Relaxed structures from a DFT study of HI adsorbed on Sc/Si-terminated ScSi(010) (axes c < a < b)

They can include metastable forms and reference structures, such as a clean host or a free molecule. Learned potentials proposed many of the starting structures, and made any amorphous part.

A slab (HISc32Si32), relaxed in rev-vdW-DF2 with the first 32 atoms held:
66
Lattice="10.8048 0 0 -0.896 10.7675 0 0 0 25" pbc="T T F"
Sc 0.619 0.673 6
Sc 6.022 0.673 6
Sc 3.096 3.365 6
Sc 8.499 3.365 6
Sc 0.171 6.057 6
Sc 5.574 6.057 6
Sc 2.648 8.749 6
Sc 8.051 8.749 6
Si 3.321 0.673 6.562
Si 8.723 0.673 6.562
Si 0.395 3.365 6.562
Si 5.798 3.365 6.562
Si 2.873 6.057 6.562
Si 8.275 6.057 6.562
Si -0.053 8.749 6.562
Si 5.35 8.749 6.562
Si 4.559 2.019 8.182
Si 9.961 2.019 8.182
Si 1.634 4.711 8.182
Si 7.036 4.711 8.182
Si 4.111 7.403 8.182
Si 9.514 7.403 8.182
Si 1.186 10.095 8.182
Si 6.588 10.095 8.182
Sc 1.858 2.019 8.744
Sc 7.26 2.019 8.744
Sc 4.335 4.711 8.744
Sc 9.738 4.711 8.744
Sc 1.41 7.403 8.744
Sc 6.812 7.403 8.744
Sc 3.887 10.095 8.744
Sc 9.289 10.095 8.744
Sc 4.559 2.019 10.948
Sc 9.963 2.019 10.942
Sc 1.632 4.712 10.936
Sc 7.037 4.714 10.942
Sc 4.111 7.401 10.942
Sc 9.513 7.403 10.94
Sc 1.183 10.093 10.942
Sc 6.593 10.09 10.937
Si 1.857 2.02 11.496
Si 7.269 2.029 11.487
Si 4.334 4.711 11.496
Si 9.735 4.71 11.498
Si 1.41 7.405 11.498
Si 6.811 7.401 11.498
Si 3.877 10.085 11.487
Si 9.291 10.096 11.498
Si 6.042 0.654 13.085
Si 3.081 3.378 13.129
Si 0.626 0.675 13.164
Si 8.495 3.364 13.164
Si 5.572 6.05 13.164
Si 0.168 6.059 13.157
Si 8.054 8.746 13.16
Si 2.649 8.752 13.164
Sc 3.335 0.686 13.607
Sc 8.727 0.672 13.576
Sc 5.786 3.349 13.607
Sc 0.395 3.369 13.575
Sc 2.868 6.056 13.575
Sc 8.272 6.055 13.579
Sc 5.351 8.744 13.576
Sc -0.051 8.751 13.579
I 5.112 1.509 16.078
H 4.288 2.268 17.396

A slab (HISc32Si32), relaxed in rev-vdW-DF2 with the first 32 atoms held:
66
Lattice="10.8048 0 0 -0.896 10.7675 0 0 0 25" pbc="T T F"
Sc 0.619 0.673 6
Sc 6.022 0.673 6
Sc 3.096 3.365 6
Sc 8.499 3.365 6
Sc 0.171 6.057 6
Sc 5.574 6.057 6
Sc 2.648 8.749 6
Sc 8.051 8.749 6
Si 3.321 0.673 6.562
Si 8.723 0.673 6.562
Si 0.395 3.365 6.562
Si 5.798 3.365 6.562
Si 2.873 6.057 6.562
Si 8.275 6.057 6.562
Si -0.053 8.749 6.562
Si 5.35 8.749 6.562
Si 4.559 2.019 8.182
Si 9.961 2.019 8.182
Si 1.634 4.711 8.182
Si 7.036 4.711 8.182
Si 4.111 7.403 8.182
Si 9.514 7.403 8.182
Si 1.186 10.095 8.182
Si 6.588 10.095 8.182
Sc 1.858 2.019 8.744
Sc 7.26 2.019 8.744
Sc 4.335 4.711 8.744
Sc 9.738 4.711 8.744
Sc 1.41 7.403 8.744
Sc 6.812 7.403 8.744
Sc 3.887 10.095 8.744
Sc 9.289 10.095 8.744
Sc 4.558 2.016 10.942
Sc 9.963 2.018 10.936
Sc 1.632 4.711 10.942
Sc 7.036 4.711 10.948
Sc 4.106 7.407 10.937
Sc 9.516 7.404 10.942
Sc 1.186 10.094 10.94
Sc 6.588 10.097 10.942
Si 1.86 2.02 11.499
Si 7.261 2.019 11.496
Si 4.326 4.701 11.487
Si 9.738 4.71 11.496
Si 1.408 7.402 11.498
Si 6.822 7.413 11.487
Si 3.888 10.097 11.498
Si 9.289 10.093 11.499
Si 8.514 3.351 13.13
Si 5.553 6.075 13.084
Si 0.622 0.671 13.157
Si 6.023 0.68 13.164
Si 3.1 3.366 13.164
Si 0.164 6.055 13.164
Si 8.05 8.745 13.164
Si 2.645 8.752 13.16
Sc 3.323 0.675 13.579
Sc 8.727 0.673 13.575
Sc 0.395 3.361 13.575
Sc 5.809 3.381 13.607
Sc 8.26 6.044 13.607
Sc 2.868 6.058 13.576
Sc -0.055 8.746 13.579
Sc 5.348 8.753 13.576
I 6.477 5.226 16.076
H 7.297 4.473 17.401

A slab (HISc32Si32), relaxed in rev-vdW-DF2 with the first 32 atoms held:
66
Lattice="10.8048 0 0 -0.896 10.7675 0 0 0 25" pbc="T T F"
Sc 0.619 0.673 6
Sc 6.022 0.673 6
Sc 3.096 3.365 6
Sc 8.499 3.365 6
Sc 0.171 6.057 6
Sc 5.574 6.057 6
Sc 2.648 8.749 6
Sc 8.051 8.749 6
Si 3.321 0.673 6.562
Si 8.723 0.673 6.562
Si 0.395 3.365 6.562
Si 5.798 3.365 6.562
Si 2.873 6.057 6.562
Si 8.275 6.057 6.562
Si -0.053 8.749 6.562
Si 5.35 8.749 6.562
Si 4.559 2.019 8.182
Si 9.961 2.019 8.182
Si 1.634 4.711 8.182
Si 7.036 4.711 8.182
Si 4.111 7.403 8.182
Si 9.514 7.403 8.182
Si 1.186 10.095 8.182
Si 6.588 10.095 8.182
Sc 1.858 2.019 8.744
Sc 7.26 2.019 8.744
Sc 4.335 4.711 8.744
Sc 9.738 4.711 8.744
Sc 1.41 7.403 8.744
Sc 6.812 7.403 8.744
Sc 3.887 10.095 8.744
Sc 9.289 10.095 8.744
Sc 4.57 2.02 10.942
Sc 9.962 2.018 10.944
Sc 1.634 4.722 10.941
Sc 7.039 4.701 10.942
Sc 4.101 7.405 10.942
Sc 9.512 7.397 10.936
Sc 1.185 10.095 10.944
Sc 6.583 10.092 10.936
Si 1.874 2.037 11.469
Si 7.269 2.01 11.507
Si 4.337 4.713 11.496
Si 9.738 4.708 11.502
Si 1.401 7.41 11.507
Si 6.808 7.398 11.485
Si 3.884 10.095 11.502
Si 9.283 10.087 11.496
Si 0.638 0.694 13.084
Si 8.031 8.727 13.123
Si 6.032 0.67 13.166
Si 3.098 3.366 13.157
Si 8.504 3.352 13.168
Si 0.167 6.066 13.166
Si 5.573 6.056 13.155
Si 2.635 8.753 13.168
Sc 8.747 0.641 13.624
Sc 3.324 0.68 13.575
Sc 0.402 3.369 13.575
Sc 5.798 3.367 13.577
Sc 2.874 6.058 13.577
Sc 8.271 6.051 13.573
Sc 5.344 8.744 13.573
Sc -0.086 8.77 13.624
I 9.777 10.618 16.12
H 9.187 9.973 17.627

A slab (HISc32Si32), relaxed in rev-vdW-DF2 with the first 32 atoms held:
66
Lattice="10.8048 0 0 -0.896 10.7675 0 0 0 25" pbc="T T F"
Sc 0.619 0.673 6
Sc 6.022 0.673 6
Sc 3.096 3.365 6
Sc 8.499 3.365 6
Sc 0.171 6.057 6
Sc 5.574 6.057 6
Sc 2.648 8.749 6
Sc 8.051 8.749 6
Si 3.321 0.673 6.562
Si 8.723 0.673 6.562
Si 0.395 3.365 6.562
Si 5.798 3.365 6.562
Si 2.873 6.057 6.562
Si 8.275 6.057 6.562
Si -0.053 8.749 6.562
Si 5.35 8.749 6.562
Si 4.559 2.019 8.182
Si 9.961 2.019 8.182
Si 1.634 4.711 8.182
Si 7.036 4.711 8.182
Si 4.111 7.403 8.182
Si 9.514 7.403 8.182
Si 1.186 10.095 8.182
Si 6.588 10.095 8.182
Sc 1.858 2.019 8.744
Sc 7.26 2.019 8.744
Sc 4.335 4.711 8.744
Sc 9.738 4.711 8.744
Sc 1.41 7.403 8.744
Sc 6.812 7.403 8.744
Sc 3.887 10.095 8.744
Sc 9.289 10.095 8.744
Sc 4.556 2.018 10.942
Sc 9.966 2.015 10.937
Sc 1.636 4.711 10.942
Sc 7.036 4.711 10.948
Sc 4.109 7.404 10.936
Sc 9.515 7.406 10.942
Sc 1.185 10.095 10.94
Sc 6.588 10.092 10.942
Si 1.86 2.02 11.498
Si 7.251 2.01 11.487
Si 4.335 4.712 11.496
Si 9.746 4.721 11.487
Si 1.408 7.402 11.498
Si 6.811 7.403 11.496
Si 3.888 10.097 11.499
Si 9.288 10.093 11.498
Si 8.519 3.346 13.084
Si 5.559 6.071 13.13
Si 0.622 0.67 13.16
Si 6.022 0.677 13.165
Si 3.104 3.367 13.164
Si 0.168 6.056 13.164
Si 8.05 8.742 13.164
Si 2.646 8.751 13.157
Sc 3.322 0.675 13.579
Sc 8.725 0.669 13.576
Sc 0.4 3.364 13.576
Sc 5.813 3.378 13.607
Sc 8.264 6.041 13.607
Sc 2.873 6.061 13.575
Sc -0.055 8.747 13.579
Sc 5.345 8.748 13.575
I 7.593 4.201 16.078
H 6.772 4.958 17.399
